Relaxed structures: R-3m RbDyS2(10-11) on P42/mnm SnO2(100)

2 cells of RbDyS2(10-11) on 4 of SnO2(100), with [01-1-1] along [01-2]; the film is strained by +1.1% and −3.1% in the plane and +0.5% along its normal. The learned potential PET-MAD placed the film on the substrate, for up to three pairs of terminations. DFT then relaxed up to 6 Å on each side of the interface, with the rest of the substrate held and the rest of the film rigid, and the same atoms of each slab alone.

The strained slab of R-3m RbDyS2(10-11) alone (12 Dy, 12 Rb and 24 S atoms), relaxed in r2SCAN+rVV10:
48
Lattice="6.4097 4.7519 0 -6.4097 4.7519 0 0 0 34.56" pbc="T T F"
Rb 0.425 2.504 6.602
S -5.753 4.268 7.642
S 3.892 6.593 7.632
Dy 4.678 4.325 8.776
Dy 1.494 6.76 8.752
S 1.972 4.117 9.449
S -1.159 6.512 9.518
Rb -1.178 3.426 10.206
Rb -4.294 5.772 10.168
S 5.26 5.081 11.227
S 2.074 7.447 11.224
Dy 2.634 4.893 12.082
Dy -0.559 7.28 12.083
S 0.07 4.787 13.011
S -3.135 7.163 13.011
Rb 0.096 1.722 13.81
Rb -3.109 4.098 13.81
S 3.329 5.786 14.609
S 0.124 8.162 14.609
Dy 3.936 3.302 15.549
Dy 0.731 5.678 15.549
S 1.341 3.189 16.489
S -1.863 5.565 16.489
Rb -1.837 2.5 17.288
Rb -5.042 4.876 17.288
S 4.6 4.189 18.087
S 1.395 6.565 18.087
Dy 2.003 4.08 19.026
Dy -1.202 6.456 19.026
S -0.592 3.968 19.966
S -3.797 6.344 19.966
Rb -0.566 0.903 20.766
Rb -3.771 3.279 20.766
S 2.667 4.968 21.565
S -0.538 7.344 21.565
Dy 3.309 2.483 22.51
Dy 0.088 4.847 22.502
S 0.683 2.292 23.35
S -2.541 4.678 23.356
Rb 3.834 6.341 24.401
Rb 0.722 8.689 24.385
S 3.966 3.251 25.144
S 0.688 5.608 25.076
Dy 1.26 3.042 25.818
Dy -1.969 5.353 25.851
S -1.142 3.079 26.937
S -4.37 5.523 26.96
Rb 5.516 4.851 27.972
